Relaxed surfaces of AlFe10 (I4/mmm)

Miller indices refer to the conventional cell with roughly a = 2.9 Å, c = 31.8 Å. A slab's termination, or an adsorbate's site, needn't be the most stable one. Unless it was free, the lattice is the bulk crystal's, which may come from another functional.

A (001) slab with AlFe8 beyond the crystal's formula (Al4Fe38, net moment 98.9 μB), relaxed in r2SCAN:
42
Lattice="4.1516 0 0 0 4.1516 0 0 0 41.6295" pbc="T T F"
Al 0 0 7.027
Fe 2.076 2.076 7.086
Fe 2.076 0 8.371
Fe 0 2.076 8.371
Fe 0 0 9.767
Fe 2.076 2.076 9.757
Fe 2.076 0 11.142
Fe 0 2.076 11.142
Fe 0 0 12.538
Fe 2.076 2.076 12.52
Fe 2.076 0 13.913
Fe 0 2.076 13.913
Fe 0 0 15.296
Fe 2.076 2.076 15.303
Fe 2.076 0 16.671
Fe 0 2.076 16.671
Fe 0 0 18.074
Fe 2.076 2.076 18.077
Fe 2.076 0 19.368
Fe 0 2.076 19.368
Al 0 0 20.815
Al 2.076 2.076 20.815
Fe 2.076 0 22.262
Fe 0 2.076 22.262
Fe 0 0 23.555
Fe 2.076 2.076 23.552
Fe 2.076 0 24.958
Fe 0 2.076 24.958
Fe 0 0 26.333
Fe 2.076 2.076 26.326
Fe 2.076 0 27.716
Fe 0 2.076 27.716
Fe 0 0 29.092
Fe 2.076 2.076 29.109
Fe 2.076 0 30.488
Fe 0 2.076 30.488
Fe 0 0 31.863
Fe 2.076 2.076 31.872
Fe 2.076 0 33.258
Fe 0 2.076 33.258
Fe 2.076 2.076 34.544
Al 0 0 34.603

A (001) slab with Al beyond the crystal's formula (Al2Fe10, net moment 25.5 μB), relaxed in r2SCAN:
12
Lattice="2.9356 0 0 0 2.9356 0 0 0 29.3338" pbc="T T F"
Al 0 0 7.13
Fe 1.468 1.468 8.461
Fe 0 0 9.803
Fe 1.468 1.468 11.211
Fe 0 0 12.591
Fe 1.468 1.468 13.971
Fe 0 0 15.363
Fe 1.468 1.468 16.743
Fe 0 0 18.123
Fe 1.468 1.468 19.53
Fe 0 0 20.873
Al 1.468 1.468 22.204

A (001) slab with AlFe4 beyond the crystal's formula (Al4Fe34, net moment 88.4 μB), relaxed in r2SCAN:
38
Lattice="4.1516 0 0 0 4.1516 0 0 0 39.0494" pbc="T T F"
Al 0 0 7.115
Fe 2.076 2.076 7.175
Fe 2.076 0 8.462
Fe 0 2.076 8.462
Fe 2.076 2.076 9.847
Fe 0 0 9.857
Fe 2.076 0 11.232
Fe 0 2.076 11.232
Fe 0 0 12.633
Fe 2.076 2.076 12.615
Fe 2.076 0 14.004
Fe 0 2.076 14.004
Fe 0 0 15.38
Fe 2.076 2.076 15.388
Fe 2.076 0 16.785
Fe 0 2.076 16.785
Fe 0 0 18.078
Fe 2.076 2.076 18.08
Al 2.076 0 19.525
Al 0 2.076 19.525
Fe 0 0 20.972
Fe 2.076 2.076 20.969
Fe 2.076 0 22.265
Fe 0 2.076 22.265
Fe 0 0 23.669
Fe 2.076 2.076 23.662
Fe 2.076 0 25.045
Fe 0 2.076 25.045
Fe 0 0 26.417
Fe 2.076 2.076 26.435
Fe 2.076 0 27.818
Fe 0 2.076 27.818
Fe 0 0 29.193
Fe 2.076 2.076 29.203
Fe 2.076 0 30.588
Fe 0 2.076 30.588
Al 0 0 31.935
Fe 2.076 2.076 31.874

A (001) slab with Al beyond the crystal's formula (Al4Fe30, net moment 77.5 μB), relaxed in r2SCAN:
34
Lattice="4.1516 0 0 0 4.1516 0 0 0 36.2412" pbc="T T F"
Al 0 0 7.104
Fe 2.076 2.076 7.161
Fe 2.076 0 8.447
Fe 0 2.076 8.447
Fe 0 0 9.842
Fe 2.076 2.076 9.83
Fe 2.076 0 11.218
Fe 0 2.076 11.218
Fe 0 0 12.616
Fe 2.076 2.076 12.596
Fe 2.076 0 13.976
Fe 0 2.076 13.976
Fe 0 0 15.38
Fe 2.076 2.076 15.385
Fe 2.076 0 16.671
Fe 0 2.076 16.671
Al 0 0 18.121
Al 2.076 2.076 18.121
Fe 2.076 0 19.57
Fe 0 2.076 19.57
Fe 0 0 20.861
Fe 2.076 2.076 20.856
Fe 2.076 0 22.265
Fe 0 2.076 22.265
Fe 0 0 23.625
Fe 2.076 2.076 23.646
Fe 2.076 0 25.023
Fe 0 2.076 25.023
Fe 0 0 26.399
Fe 2.076 2.076 26.411
Fe 2.076 0 27.794
Fe 0 2.076 27.794
Al 0 0 29.137
Fe 2.076 2.076 29.08

A (001) slab with Al2Fe8 beyond the crystal's formula (Al3Fe18, net moment 46.1 μB), relaxed in r2SCAN:
21
Lattice="2.9356 0 0 0 2.9356 0 0 0 41.6295" pbc="T T F"
Al 0 0 7.065
Fe 1.468 1.468 8.394
Fe 0 0 9.738
Fe 1.468 1.468 11.146
Fe 0 0 12.524
Fe 1.468 1.468 13.909
Fe 0 0 15.297
Fe 1.468 1.468 16.67
Fe 0 0 18.073
Fe 1.468 1.468 19.364
Al 0 0 20.815
Fe 1.468 1.468 22.265
Fe 0 0 23.556
Fe 1.468 1.468 24.96
Fe 0 0 26.332
Fe 1.468 1.468 27.721
Fe 0 0 29.105
Fe 1.468 1.468 30.484
Fe 0 0 31.892
Fe 1.468 1.468 33.236
Al 0 0 34.565
